Relaxed point defects in Ga5Sc3O12 (Cm)

Each is one defect in a periodic cell, named by the atoms that it adds and removes. Nearby atoms may have rearranged, and its site needn't be the most stable one. Unless it was free, the lattice is the bulk crystal's, which may come from another functional.

One O vacancy (Ga25O59Sc15, charge +2), loosely relaxed in r2SCAN:
99
Lattice="6.3318 -7.8361 -0.0022 6.3318 7.8361 -0.0022 -2.6172 0 11.5482" pbc="T T T"
O 8.288 -4.711 0.588
O 8.299 -1.544 0.59
O 1.45 0.002 0.559
O 8.298 1.547 0.59
O 8.287 4.715 0.588
Ga 12.095 0.002 0.716
Ga 4.874 -1.592 1.227
Ga 4.874 1.594 1.227
Ga 4.872 -4.711 1.257
Ga 4.872 4.715 1.256
O 5.867 -3.133 1.484
O 5.831 0.001 1.455
O 5.867 3.137 1.484
O 5.861 -6.233 1.597
O 5.861 6.238 1.597
Sc 7.922 -3.13 1.811
Sc 7.772 0.001 1.767
Sc 7.922 3.134 1.811
Sc 1.598 -1.621 1.919
Sc 1.598 1.625 1.918
O 3.6 -4.677 2.635
O 3.599 -1.533 2.582
O 3.598 1.536 2.582
O 3.601 4.679 2.634
O 7.81 -4.681 3.343
O 7.909 -1.513 3.328
O 1.455 0.002 3.346
O 7.909 1.517 3.327
O 7.81 4.685 3.343
Ga 3.463 -3.081 4.005
Ga 3.456 0.002 4.005
Ga 3.463 3.085 4.004
Ga 9.743 -1.743 4.133
Ga 9.742 1.746 4.134
O 5.422 -3.103 4.244
O 5.441 0.002 4.226
O 5.422 3.106 4.243
O 5.343 -6.243 4.257
O 5.344 6.247 4.257
Ga 6.364 -4.688 4.527
Ga 6.419 -1.554 4.53
Ga -0.018 0.002 4.512
Ga 6.418 1.557 4.53
Ga 6.364 4.691 4.527
O 9.561 0.001 4.99
O 3.16 -1.545 5.131
O 3.16 1.549 5.13
O 3.118 -4.591 5.202
O 3.118 4.595 5.201
O 6.884 -4.699 6.272
O 6.967 -1.563 6.269
O 0.528 0.002 6.258
O 6.966 1.567 6.269
O 6.883 4.703 6.272
Ga 3.58 -1.557 6.926
Ga 9.904 0.002 6.85
Ga 3.58 1.56 6.926
Ga 3.607 -4.659 6.982
Ga 3.607 4.662 6.981
O 4.508 -6.264 7.16
O 4.554 -3.101 7.223
O 4.537 0.002 7.197
O 4.553 3.104 7.222
O 4.508 6.268 7.16
Sc 6.591 -3.134 7.534
Sc 0.251 -1.569 7.521
Sc 6.579 0.003 7.528
Sc 0.251 1.574 7.521
Sc 6.591 3.138 7.534
O 8.622 0.002 8.192
O 2.283 -4.666 8.268
O 2.28 -1.567 8.253
O 2.28 1.57 8.253
O 2.283 4.67 8.268
O 6.447 -4.702 9.031
O 6.465 -1.557 9.027
O 0.149 0.002 9.002
O 6.464 1.562 9.028
O 6.447 4.706 9.031
Sc 8.479 -1.589 9.684
Sc 2.182 0.002 9.735
Sc 8.48 1.594 9.684
Sc 2.141 -3.123 9.777
Sc 2.141 3.126 9.776
O 4.195 -6.256 10.086
O 4.199 -3.12 10.139
O 4.212 0.002 10.135
O 4.199 3.125 10.138
O 4.194 6.261 10.086
Ga -1.17 0.003 10.227
Ga 5.162 -4.69 10.364
Ga 5.179 -1.566 10.357
Ga 5.178 1.57 10.357
Ga 5.162 4.695 10.364
O 1.816 -4.717 11.027
O 1.74 -1.541 11.023
O 8.255 0.002 10.953
O 1.74 1.544 11.023
O 1.817 4.72 11.026

One O vacancy (Ga25O59Sc15, charge +1, atomic moments summing to 0.5 μB), loosely relaxed in r2SCAN:
99
Lattice="6.3318 -7.8361 -0.0022 6.3318 7.8361 -0.0022 -2.6172 0 11.5482" pbc="T T T"
O 8.295 -4.71 0.576
O 8.309 -1.559 0.575
O 1.415 0.002 0.565
O 8.309 1.563 0.575
O 8.294 4.714 0.576
Ga 12.005 0.002 0.823
Ga 4.932 -1.565 1.245
Ga 4.932 1.569 1.245
Ga 4.869 -4.702 1.252
Ga 4.869 4.706 1.252
O 5.876 -3.138 1.475
O 5.92 0.002 1.477
O 5.876 3.142 1.476
O 5.89 -6.197 1.601
O 5.89 6.201 1.6
Sc 7.921 -3.125 1.816
Sc 7.935 0.002 1.817
Sc 7.921 3.129 1.816
Sc 1.623 -1.622 1.902
Sc 1.623 1.626 1.902
O 3.596 -4.661 2.611
O 3.62 -1.531 2.573
O 3.62 1.534 2.573
O 3.597 4.665 2.612
O 7.816 -4.687 3.342
O 7.827 -1.553 3.32
O 1.478 0.002 3.341
O 7.827 1.557 3.32
O 7.817 4.691 3.342
Ga 3.457 -3.122 4.003
Ga 9.758 -1.635 4.034
Ga 3.45 0.002 4.004
Ga 9.758 1.638 4.032
Ga 3.456 3.126 4.003
O 5.376 -6.255 4.289
O 5.407 -3.125 4.253
O 5.409 0.002 4.253
O 5.407 3.128 4.253
O 5.375 6.258 4.288
Ga 6.371 -4.696 4.53
Ga 6.385 -1.561 4.531
Ga 0.014 0.001 4.522
Ga 6.386 1.565 4.531
Ga 6.372 4.699 4.53
O 3.154 -1.565 5.123
O 9.491 0.002 5.072
O 3.154 1.568 5.124
O 3.134 -4.674 5.154
O 3.133 4.677 5.154
O 6.9 -4.698 6.28
O 6.917 -1.568 6.279
O 0.563 0.002 6.275
O 6.917 1.572 6.279
O 6.9 4.701 6.28
Ga 3.589 -4.69 6.941
Ga 3.571 -1.567 6.92
Ga 9.896 0.002 6.883
Ga 3.572 1.57 6.92
Ga 3.589 4.694 6.941
O 4.517 -6.271 7.197
O 4.531 -3.123 7.21
O 4.515 0.002 7.199
O 4.53 3.127 7.21
O 4.517 6.275 7.196
Sc 6.573 -3.137 7.537
Sc 0.248 -1.569 7.527
Sc 6.563 0.002 7.526
Sc 0.248 1.573 7.526
Sc 6.573 3.141 7.537
O 8.602 0.002 8.218
O 2.276 -4.674 8.252
O 2.278 -1.567 8.258
O 2.278 1.571 8.258
O 2.276 4.679 8.253
O 6.451 -4.702 9.036
O 6.456 -1.56 9.027
O 0.14 0.002 9.026
O 6.456 1.564 9.028
O 6.451 4.707 9.036
Sc 8.475 -1.589 9.691
Sc 2.175 0.002 9.745
Sc 8.475 1.593 9.691
Sc 2.143 -3.123 9.772
Sc 2.143 3.127 9.773
O 4.189 -6.245 10.069
O 4.197 -3.121 10.122
O 4.209 0.002 10.12
O 4.197 3.126 10.122
O 4.189 6.25 10.069
Ga -1.206 0.003 10.239
Ga 5.158 -4.689 10.36
Ga 5.172 -1.565 10.359
Ga 5.171 1.569 10.359
Ga 5.157 4.694 10.36
O 1.82 -4.712 11.019
O 1.773 -1.54 11.038
O 8.273 0.002 10.963
O 1.773 1.544 11.038
O 1.821 4.716 11.02

One Sc vacancy (Ga25O60Sc14, charge -3), loosely relaxed in r2SCAN:
99
Lattice="6.3318 -7.8361 -0.0022 6.3318 7.8361 -0.0022 -2.6172 0 11.5482" pbc="T T T"
O 8.61 -1.717 0.47
O 8.609 1.718 0.47
O 8.239 -4.689 0.591
O 1.924 0.001 0.587
O 8.24 4.691 0.591
Ga 4.894 -4.677 1.241
Ga 4.901 -1.523 1.243
Ga 4.901 1.525 1.243
Ga 4.893 4.679 1.24
Ga 11.061 0.001 1.262
O 5.836 0.001 1.421
O 5.813 -6.279 1.464
O 5.87 -3.101 1.459
O 5.87 3.103 1.459
O 5.813 6.28 1.464
Sc 7.938 -2.944 1.806
Sc 1.523 -1.6 1.826
Sc 1.524 1.602 1.825
Sc 7.938 2.946 1.807
O 3.621 -4.647 2.589
O 3.566 -1.56 2.575
O 3.566 1.561 2.575
O 3.621 4.648 2.589
O 10.042 0.001 2.754
O 7.785 -4.714 3.335
O 1.43 0.001 3.332
O 7.785 4.716 3.336
O 7.839 -1.714 3.448
O 7.839 1.716 3.449
Ga 3.408 0.001 3.944
Ga 3.406 -3.14 3.951
Ga 9.706 -1.525 3.954
Ga 9.705 1.526 3.954
Ga 3.405 3.142 3.951
O 5.369 -6.242 4.316
O 5.363 -3.113 4.279
O 5.363 0.001 4.277
O 5.362 3.115 4.279
O 5.369 6.244 4.316
Ga 6.355 -4.674 4.522
Ga 6.38 -1.55 4.502
Ga -0.019 0.001 4.514
Ga 6.38 1.552 4.503
Ga 6.355 4.676 4.523
O 3.17 -4.691 5.131
O 3.122 -1.561 5.118
O 3.121 1.562 5.118
O 3.169 4.693 5.131
O 9.435 0.001 5.194
O 6.885 -4.69 6.289
O 6.854 -1.562 6.291
O 0.533 0.001 6.282
O 6.854 1.564 6.291
O 6.885 4.692 6.289
Ga 3.593 -4.701 6.9
Ga 3.59 -1.563 6.891
Ga 9.931 0.001 6.937
Ga 3.59 1.564 6.891
Ga 3.594 4.702 6.9
O 4.538 -6.262 7.232
O 4.526 -3.128 7.207
O 4.528 0.001 7.201
O 4.526 3.13 7.206
O 4.538 6.264 7.232
Sc 0.254 -1.57 7.548
Sc 0.253 1.572 7.548
Sc 6.577 -3.119 7.554
Sc 6.585 0.001 7.554
Sc 6.577 3.121 7.554
O 2.292 -4.701 8.229
O 2.29 -1.552 8.225
O 2.29 1.553 8.225
O 2.292 4.702 8.228
O 8.63 0.001 8.257
O 6.474 -4.694 9.038
O 6.488 -1.561 9.019
O 0.145 0.001 9.041
O 6.488 1.563 9.019
O 6.474 4.696 9.039
Sc 2.202 -3.117 9.73
Sc 2.202 3.119 9.73
Sc 8.511 -1.574 9.763
Sc 2.195 0.001 9.774
Sc 8.511 1.576 9.763
O 4.241 -6.255 10.075
O 4.238 -3.097 10.056
O 4.248 0.001 10.093
O 4.239 3.099 10.055
O 4.241 6.257 10.075
Ga 5.177 -4.668 10.377
Ga 5.234 -1.544 10.422
Ga -1.158 0.001 10.37
Ga 5.234 1.546 10.421
Ga 5.177 4.67 10.377
O 1.928 -4.661 10.982
O 1.795 -1.578 10.986
O 8.221 0.001 10.986
O 1.796 1.579 10.986
O 1.928 4.662 10.981

One Sc vacancy (Ga25O60Sc14, charge -2, atomic moments summing to 0.8 μB), loosely relaxed in r2SCAN:
99
Lattice="6.3318 -7.8361 -0.0022 6.3318 7.8361 -0.0022 -2.6172 0 11.5482" pbc="T T T"
O 8.586 -1.696 0.473
O 8.586 1.698 0.473
O 8.251 -4.682 0.591
O 1.936 0.001 0.585
O 8.252 4.683 0.591
Ga 4.898 -4.684 1.243
Ga 4.892 -1.549 1.247
Ga 4.892 1.55 1.247
Ga 4.898 4.685 1.243
Ga 11.077 0.001 1.262
O 5.822 -6.279 1.461
O 5.878 -3.108 1.461
O 5.851 0.001 1.463
O 5.878 3.109 1.461
O 5.822 6.281 1.461
Sc 7.934 -2.981 1.834
Sc 1.527 -1.593 1.823
Sc 1.527 1.595 1.823
Sc 7.934 2.982 1.834
O 3.62 -4.653 2.584
O 3.572 -1.559 2.574
O 3.572 1.561 2.574
O 3.62 4.654 2.585
O 10.034 0.001 2.739
O 7.79 -4.711 3.331
O 1.436 0.001 3.329
O 7.79 4.712 3.331
O 7.836 -1.708 3.436
O 7.835 1.71 3.435
Ga 3.397 0.001 3.949
Ga 3.412 -3.143 3.956
Ga 9.718 -1.52 3.952
Ga 9.717 1.522 3.952
Ga 3.411 3.144 3.956
O 5.376 0.001 4.215
O 5.374 -6.246 4.306
O 5.368 -3.119 4.272
O 5.367 3.121 4.271
O 5.375 6.248 4.307
Ga 6.359 -4.681 4.525
Ga 6.377 -1.556 4.505
Ga -0.011 0.001 4.518
Ga 6.377 1.558 4.505
Ga 6.359 4.682 4.525
O 3.163 -4.698 5.125
O 3.133 -1.561 5.115
O 3.133 1.562 5.115
O 3.163 4.7 5.125
O 9.436 0.001 5.186
O 6.892 -4.691 6.287
O 6.849 -1.56 6.286
O 0.543 0.001 6.282
O 6.849 1.563 6.286
O 6.892 4.693 6.287
Ga 3.588 -4.704 6.899
Ga 3.589 -1.567 6.893
Ga 9.93 0.001 6.932
Ga 3.588 1.568 6.893
Ga 3.589 4.705 6.899
O 4.536 -6.263 7.23
O 4.524 -3.133 7.207
O 4.526 0.001 7.202
O 4.524 3.134 7.207
O 4.536 6.265 7.23
Sc 6.576 -3.125 7.549
Sc 0.25 -1.569 7.543
Sc 6.586 0.001 7.549
Sc 0.25 1.571 7.543
Sc 6.575 3.127 7.549
O 2.29 -4.702 8.234
O 2.292 -1.556 8.233
O 2.292 1.557 8.233
O 2.291 4.703 8.234
O 8.627 0.001 8.255
O 6.476 -4.696 9.041
O 6.483 -1.56 9.02
O 0.144 0.001 9.042
O 6.483 1.563 9.019
O 6.476 4.698 9.041
Sc 2.196 -3.124 9.73
Sc 2.196 3.125 9.73
Sc 8.514 -1.57 9.757
Sc 2.184 0.001 9.755
Sc 8.514 1.572 9.757
O 4.237 -6.256 10.084
O 4.235 -3.104 10.074
O 4.236 0.001 10.135
O 4.236 3.107 10.075
O 4.237 6.259 10.084
Ga 5.181 -4.677 10.375
Ga 5.223 -1.549 10.396
Ga -1.158 0.001 10.369
Ga 5.223 1.551 10.396
Ga 5.181 4.68 10.376
O 1.89 -4.669 10.992
O 1.815 -1.568 10.998
O 8.206 0.001 10.989
O 1.815 1.569 10.998
O 1.891 4.671 10.992

One Ga vacancy (Ga24O60Sc15, charge -3), loosely relaxed in r2SCAN:
99
Lattice="6.3318 -7.8361 -0.0022 6.3318 7.8361 -0.0022 -2.6172 0 11.5482" pbc="T T T"
O 8.289 -4.677 0.529
O 2.082 0 0.497
O 8.289 4.677 0.528
O 8.235 -1.596 0.558
O 8.234 1.596 0.558
Ga 4.943 -4.845 1.305
Ga 4.993 -1.578 1.262
Ga 4.993 1.577 1.262
Ga 4.944 4.845 1.305
O 5.879 -3.198 1.497
O 5.967 0 1.495
O 5.879 3.197 1.498
O 5.977 -6.331 1.65
O 5.977 6.331 1.65
Sc 7.913 -3.157 1.828
Sc 1.669 -1.552 1.765
Sc 8.11 0 1.8
Sc 1.669 1.552 1.765
Sc 7.913 3.157 1.828
O 3.586 -4.706 2.585
O 3.665 -1.579 2.577
O 3.665 1.578 2.577
O 3.586 4.706 2.585
O 9.983 0 2.75
Ga 11.987 0 2.958
O 1.456 0 3.161
O 7.838 -4.72 3.321
O 7.779 -1.572 3.321
O 7.779 1.572 3.321
O 7.838 4.72 3.321
Ga 3.454 -3.154 3.967
Ga 3.344 0 3.977
Ga 3.454 3.154 3.967
Ga 9.705 -1.556 4.056
Ga 9.705 1.556 4.056
O 5.305 -6.333 4.222
O 5.305 6.333 4.223
O 5.404 -3.196 4.25
O 5.357 0 4.256
O 5.404 3.197 4.251
Ga 6.36 -4.839 4.481
Ga 6.325 -1.585 4.503
Ga 6.325 1.586 4.503
Ga 6.36 4.84 4.481
O 3.177 -1.584 5.112
O 3.177 1.584 5.113
O 3.111 -4.691 5.151
O 9.316 0 5.21
O 3.111 4.692 5.151
O 6.887 -4.704 6.237
O 6.888 4.704 6.236
O 6.85 -1.572 6.262
O 6.85 1.573 6.261
O 0.778 0 6.417
Ga 3.578 -4.707 6.935
Ga 3.562 -1.567 6.914
Ga 9.929 0 6.931
Ga 3.562 1.567 6.914
Ga 3.578 4.707 6.935
O 4.536 -6.267 7.207
O 4.523 -3.136 7.188
O 4.511 0 7.196
O 4.523 3.136 7.188
O 4.535 6.267 7.207
Sc 6.582 -3.161 7.515
Sc 0.291 -1.511 7.465
Sc 6.582 0 7.528
Sc 0.291 1.511 7.465
Sc 6.582 3.161 7.515
O 2.266 -4.692 8.243
O 8.599 0 8.226
O 2.266 4.692 8.243
O 2.313 -1.597 8.289
O 2.313 1.597 8.289
O 6.464 -4.692 9.038
O 6.423 -1.593 8.995
O 6.423 1.593 8.995
O 6.464 4.692 9.038
O 0.132 0.001 9.055
Sc 2.136 -3.165 9.781
Sc 8.441 -1.509 9.82
Sc 2.146 0 9.756
Sc 8.441 1.51 9.82
Sc 2.136 3.165 9.781
O 4.189 -6.27 10.11
O 4.192 -3.136 10.074
O 4.208 0 10.078
O 4.192 3.137 10.074
O 4.189 6.271 10.11
Ga 5.144 -4.702 10.326
Ga 5.154 -1.57 10.336
Ga -1.189 0 10.344
Ga 5.154 1.571 10.336
Ga 5.144 4.702 10.325
O 7.984 0 10.885
O 1.88 -1.57 11.039
O 1.88 1.57 11.039
O 1.855 -4.717 11.075
O 1.855 4.717 11.075

One Ga vacancy (Ga24O60Sc15, charge -2, atomic moments summing to 0.8 μB), loosely relaxed in r2SCAN:
99
Lattice="6.3318 -7.8361 -0.0022 6.3318 7.8361 -0.0022 -2.6172 0 11.5482" pbc="T T T"
O 8.282 -4.675 0.529
O 2.052 0 0.494
O 8.283 4.675 0.529
O 8.246 -1.591 0.558
O 8.245 1.592 0.558
Ga 4.933 -4.822 1.302
Ga 4.995 -1.57 1.259
Ga 4.995 1.571 1.259
Ga 4.934 4.823 1.302
O 5.879 -3.19 1.497
O 5.975 0 1.494
O 5.879 3.191 1.496
O 5.96 -6.319 1.668
O 5.962 6.317 1.665
Sc 7.913 -3.149 1.827
Sc 1.682 -1.556 1.765
Sc 8.114 0 1.804
Sc 1.683 1.556 1.765
Sc 7.912 3.149 1.827
O 3.589 -4.71 2.593
O 3.663 -1.574 2.573
O 3.663 1.573 2.573
O 3.589 4.709 2.592
O 10.004 -0.001 2.758
Ga -0.664 -0.004 2.962
O 1.439 0 3.157
O 7.842 -4.718 3.316
O 7.787 -1.568 3.326
O 7.787 1.568 3.326
O 7.842 4.718 3.316
Ga 3.456 -3.15 3.968
Ga 3.348 0 3.974
Ga 3.456 3.151 3.968
Ga 9.701 -1.561 4.054
Ga 9.7 1.56 4.054
O 5.331 -6.323 4.216
O 5.329 6.321 4.218
O 5.406 -3.186 4.252
O 5.356 0 4.257
O 5.406 3.187 4.252
Ga 6.378 -4.808 4.484
Ga 6.329 -1.577 4.506
Ga 6.329 1.578 4.506
Ga 6.378 4.809 4.483
O 3.118 -4.691 5.15
O 3.166 -1.579 5.11
O 3.166 1.58 5.11
O 9.349 0 5.211
O 3.118 4.69 5.15
O 6.884 -4.701 6.245
O 6.884 4.701 6.245
O 6.858 -1.568 6.265
O 6.859 1.568 6.265
O 0.73 0.001 6.369
Ga 3.573 -4.702 6.935
Ga 3.567 -1.567 6.908
Ga 9.922 0 6.944
Ga 3.567 1.568 6.908
Ga 3.573 4.703 6.935
O 4.532 -6.265 7.203
O 4.522 -3.134 7.191
O 4.511 0 7.196
O 4.522 3.135 7.191
O 4.532 6.265 7.204
Sc 6.579 -3.145 7.52
Sc 0.265 -1.541 7.483
Sc 6.578 0.001 7.532
Sc 0.265 1.542 7.484
Sc 6.579 3.146 7.52
O 2.266 -4.691 8.249
O 8.6 0 8.241
O 2.266 4.692 8.249
O 2.291 -1.583 8.263
O 2.291 1.583 8.263
O 6.459 -4.692 9.033
O 6.433 -1.583 9.012
O 0.125 0 9.033
O 6.433 1.584 9.012
O 6.459 4.693 9.032
Sc 2.136 -3.153 9.779
Sc 8.455 -1.528 9.811
Sc 2.143 0 9.754
Sc 8.455 1.528 9.81
Sc 2.136 3.153 9.779
O 4.19 -6.268 10.105
O 4.189 -3.132 10.069
O 4.201 0 10.075
O 4.189 3.132 10.069
O 4.19 6.268 10.105
Ga 5.14 -4.696 10.326
Ga 5.147 -1.567 10.34
Ga -1.19 0 10.331
Ga 5.148 1.568 10.34
Ga 5.141 4.697 10.326
O 8.019 0.001 10.922
O 1.87 -1.565 11.036
O 1.87 1.565 11.036
O 1.859 -4.712 11.07
O 1.859 4.713 11.07

One interstitial O atom (Ga25O61Sc15, charge -2), loosely relaxed in r2SCAN:
101
Lattice="6.3318 -7.8361 -0.0022 6.3318 7.8361 -0.0022 -2.6172 0 11.5482" pbc="T T T"
O 8.329 -4.687 0.586
O 1.963 0.03 0.582
O 8.33 1.554 0.585
O 8.294 4.675 0.58
O 6.993 -1.565 0.709
O 9.32 -1.564 0.658
Ga 5.127 -1.564 1.241
Ga 11.04 -0.117 1.175
Ga 4.709 4.82 1.179
Ga 4.816 -4.798 1.256
Ga 4.818 1.665 1.257
O 5.776 -6.376 1.467
O 5.777 3.243 1.468
O 5.858 6.27 1.463
O 5.773 -3.333 1.718
O 5.778 0.201 1.719
Sc 7.895 -3.06 1.788
Sc 1.59 -1.565 1.793
Sc 7.899 -0.072 1.789
Sc 1.475 1.585 1.829
Sc 7.807 3.117 1.826
O 3.511 -4.731 2.593
O 3.649 -1.564 2.552
O 3.511 1.598 2.592
O 9.91 0.041 2.664
O 3.576 4.66 2.665
O 7.769 -4.681 3.326
O 1.456 -0.007 3.315
O 7.77 1.549 3.329
O 7.786 4.711 3.312
O 7.799 -1.566 3.383
Ga 3.437 -3.123 3.924
Ga 3.44 -0.009 3.927
Ga 9.741 -1.569 3.994
Ga 9.739 1.567 3.959
Ga 3.405 3.133 3.961
O 5.386 -6.25 4.28
O 5.385 3.117 4.279
O 5.373 6.27 4.267
O 5.358 -3.116 4.377
O 5.361 -0.018 4.378
Ga 6.359 -4.675 4.532
Ga 0.022 0.005 4.512
Ga 6.359 1.542 4.533
Ga 6.352 4.698 4.509
Ga 6.367 -1.568 4.581
O 3.136 -4.698 5.111
O 3.117 -1.566 5.107
O 9.475 0.004 5.144
O 3.136 1.564 5.114
O 3.144 4.696 5.147
O 6.91 -4.688 6.289
O 6.93 -1.567 6.326
O 0.569 -0.004 6.267
O 6.911 1.555 6.29
O 6.9 4.708 6.264
Ga 3.641 -4.692 6.872
Ga 3.626 -1.566 6.876
Ga 9.97 0.003 6.9
Ga 3.644 1.559 6.874
Ga 3.642 4.702 6.902
O 4.58 -6.261 7.193
O 4.572 -3.127 7.19
O 4.573 -0.007 7.191
O 4.581 3.128 7.195
O 4.586 6.271 7.199
Sc 0.312 1.567 7.539
Sc 6.643 3.138 7.537
Sc 6.609 -3.127 7.594
Sc 0.311 -1.566 7.555
Sc 6.609 -0.007 7.594
O 2.354 -4.67 8.212
O 2.345 -1.566 8.23
O 8.672 0.005 8.213
O 2.355 1.537 8.213
O 2.343 4.699 8.214
O 6.557 -4.725 9.026
O 0.216 0 9.035
O 6.555 1.592 9.026
O 6.548 4.705 9.033
O 6.534 -1.567 9.097
Sc 8.579 -1.567 9.718
Sc 8.611 1.599 9.694
Sc 2.281 3.107 9.697
Sc 2.295 -3.113 9.762
Sc 2.296 -0.02 9.762
O 4.318 -6.249 10.064
O 4.359 -3.119 10.07
O 4.361 -0.017 10.07
O 4.319 3.119 10.066
O 4.311 6.272 10.07
Ga 5.269 -4.691 10.356
Ga -1.084 0.01 10.355
Ga 5.267 1.558 10.356
Ga 5.248 4.698 10.353
Ga 5.371 -1.569 10.63
O 8.315 0.06 10.895
O 1.983 4.644 10.899
O 1.887 -4.694 10.984
O 1.877 -1.566 11.014
O 1.891 1.562 10.984

One interstitial O atom (Ga25O61Sc15, charge -1, atomic moments summing to 0.9 μB), loosely relaxed in r2SCAN:
101
Lattice="6.3318 -7.8361 -0.0022 6.3318 7.8361 -0.0022 -2.6172 0 11.5482" pbc="T T T"
O 9.063 -1.564 0.505
O 8.307 -4.689 0.568
O 1.969 0.02 0.583
O 8.311 1.557 0.569
O 8.302 4.684 0.581
O 7.066 -1.567 0.672
Ga 11.203 -0.029 1.232
Ga 4.872 4.733 1.235
Ga 4.847 -4.759 1.257
Ga 5.065 -1.563 1.276
Ga 4.845 1.628 1.257
O 5.854 -6.303 1.486
O 5.854 3.171 1.486
O 5.886 6.271 1.482
O 5.785 -3.271 1.7
O 5.786 0.143 1.7
Sc 7.908 -3.089 1.784
Sc 1.626 -1.566 1.817
Sc 7.908 -0.043 1.782
Sc 1.551 1.587 1.836
Sc 7.883 3.116 1.832
O 3.554 -4.737 2.598
O 3.642 -1.565 2.578
O 9.941 0.018 2.605
O 3.554 1.607 2.6
O 3.609 4.683 2.608
O 7.798 -4.671 3.324
O 7.83 -1.566 3.35
O 1.478 0 3.326
O 7.796 1.538 3.322
O 7.808 4.704 3.322
Ga 3.447 -3.128 3.964
Ga 9.768 -1.565 3.981
Ga 3.451 -0.004 3.965
Ga 9.759 1.562 3.967
Ga 3.43 3.141 3.976
O 5.399 -6.259 4.267
O 5.402 3.125 4.268
O 5.397 6.27 4.26
O 5.379 -3.119 4.36
O 5.382 -0.016 4.36
Ga 6.372 -4.683 4.525
Ga 0.042 0.004 4.525
Ga 6.374 1.549 4.525
Ga 6.374 4.699 4.523
Ga 6.393 -1.568 4.55
O 3.145 -4.703 5.119
O 3.123 -1.566 5.123
O 9.495 0.002 5.128
O 3.146 1.568 5.123
O 3.164 4.703 5.132
O 6.921 -4.702 6.281
O 6.954 -1.566 6.297
O 0.577 -0.004 6.279
O 6.923 1.568 6.281
O 6.909 4.707 6.277
Ga 3.624 -4.692 6.892
Ga 3.613 -1.565 6.898
Ga 9.956 0.002 6.903
Ga 3.625 1.559 6.896
Ga 3.625 4.7 6.907
O 4.566 -6.262 7.196
O 4.565 -3.127 7.188
O 4.566 -0.005 7.19
O 4.568 3.129 7.198
O 4.569 6.269 7.199
Sc 0.293 1.566 7.542
Sc 6.625 3.136 7.539
Sc 6.61 -3.13 7.554
Sc 0.29 -1.566 7.556
Sc 6.61 -0.004 7.555
O 2.334 -4.685 8.234
O 2.326 -1.566 8.246
O 8.661 0.002 8.231
O 2.333 1.552 8.236
O 2.329 4.701 8.235
O 6.532 -4.71 9.026
O 6.513 -1.566 9.045
O 0.188 -0.002 9.044
O 6.533 1.578 9.026
O 6.521 4.704 9.041
Sc 8.545 -1.566 9.738
Sc 8.572 1.58 9.718
Sc 2.24 3.124 9.721
Sc 2.24 -3.12 9.764
Sc 2.24 -0.012 9.763
O 4.299 -3.14 10.039
O 4.298 0.01 10.04
O 4.281 -6.261 10.074
O 4.281 3.128 10.076
O 4.273 6.268 10.084
Ga 5.232 -4.699 10.342
Ga 5.235 1.567 10.343
Ga -1.115 0.002 10.362
Ga 5.219 4.699 10.359
Ga 5.256 -1.564 10.453
O 1.869 -4.702 11.002
O 1.895 -1.566 11.043
O 8.279 0.032 10.972
O 1.867 1.57 11.002
O 1.947 4.673 10.975

One interstitial Sc atom (Ga25O60Sc16, charge +3), loosely relaxed in r2SCAN:
101
Lattice="6.3318 -7.8361 -0.0022 6.3318 7.8361 -0.0022 -2.6172 0 11.5482" pbc="T T T"
O 8.271 -4.666 0.569
O 8.323 -1.566 0.628
O 1.892 -0.024 0.58
O 8.273 1.533 0.569
O 8.225 4.728 0.577
Ga 11.225 0.081 1.128
Ga 4.891 4.621 1.128
Ga 4.901 -4.693 1.192
Ga 4.852 -1.564 1.169
Ga 4.898 1.561 1.191
O 5.843 -3.119 1.398
O 5.844 -0.011 1.397
O 5.885 -6.245 1.462
O 5.884 3.112 1.46
O 5.646 6.269 1.747
Sc 7.834 -3.134 1.835
Sc 1.563 -1.567 1.836
Sc 7.835 0.002 1.836
Sc 1.589 1.591 1.768
Sc 7.921 3.113 1.766
O 3.602 -4.744 2.525
O 3.596 -1.564 2.533
O 9.938 0.128 2.509
O 3.601 1.614 2.526
O 3.605 4.577 2.51
O 7.815 -4.695 3.33
O 1.549 0.027 3.318
O 7.814 1.564 3.33
O 7.881 4.679 3.315
O 7.522 -1.566 3.395
Sc 10.466 -1.566 3.516
Ga 3.416 -3.239 3.881
Ga 3.414 0.111 3.883
Ga 9.777 1.59 3.899
Ga 3.445 3.118 3.903
O 5.326 -3.3 4.129
O 5.324 0.17 4.129
O 5.413 -6.351 4.294
O 5.412 3.221 4.293
Ga 6.387 -4.759 4.531
Ga 5.64 -1.565 4.536
Ga 6.385 1.628 4.53
O 5.783 6.271 4.501
Ga 0.274 0.093 4.644
Ga 6.605 4.613 4.641
O 3.54 -1.565 5.046
O 3.123 -4.762 5.088
Ga 8.274 -1.567 5.069
O 9.491 -0.15 5.127
O 3.121 1.633 5.089
O 3.159 4.853 5.129
O 6.784 -1.567 6.115
O 6.925 -4.667 6.272
O 6.924 1.534 6.271
O 0.826 0.034 6.357
O 7.157 4.669 6.354
Ga 3.594 -4.714 6.867
Ga 3.591 -1.565 6.923
Ga 3.593 1.581 6.869
Ga 10.034 0.012 6.958
Ga 3.703 4.691 6.961
O 4.604 -6.258 7.132
O 4.548 -3.142 7.135
O 4.548 0.01 7.135
O 4.604 3.125 7.133
O 4.628 6.27 7.201
Sc 6.543 -3.182 7.608
Sc 0.341 -1.567 7.567
Sc 6.544 0.049 7.606
Sc 0.318 1.582 7.571
Sc 6.65 3.121 7.568
O 2.35 -4.727 8.241
O 8.632 -0.022 8.159
O 2.35 1.593 8.242
O 2.3 4.725 8.161
O 2.345 -1.567 8.26
O 6.5 -4.692 9.027
O 6.485 -1.566 9
O 0.178 0.006 9.017
O 6.499 1.558 9.027
O 6.51 4.696 9.016
Sc 2.223 -3.14 9.741
Sc 8.55 -1.567 9.664
Sc 2.222 0.006 9.741
Sc 8.56 1.575 9.706
Sc 2.228 3.128 9.708
O 4.261 -6.277 10.066
O 4.269 -3.118 10.075
O 4.267 -0.017 10.075
O 4.261 3.14 10.067
O 4.238 6.267 10.093
Ga 5.191 -4.7 10.348
Ga -1.115 -0.01 10.335
Ga 5.19 1.563 10.348
Ga 5.218 4.709 10.333
Ga 5.236 -1.567 10.393
O 8.181 -0.019 10.935
O 1.847 4.722 10.936
O 1.817 -4.725 10.973
O 1.773 -1.567 10.955
O 1.814 1.591 10.972
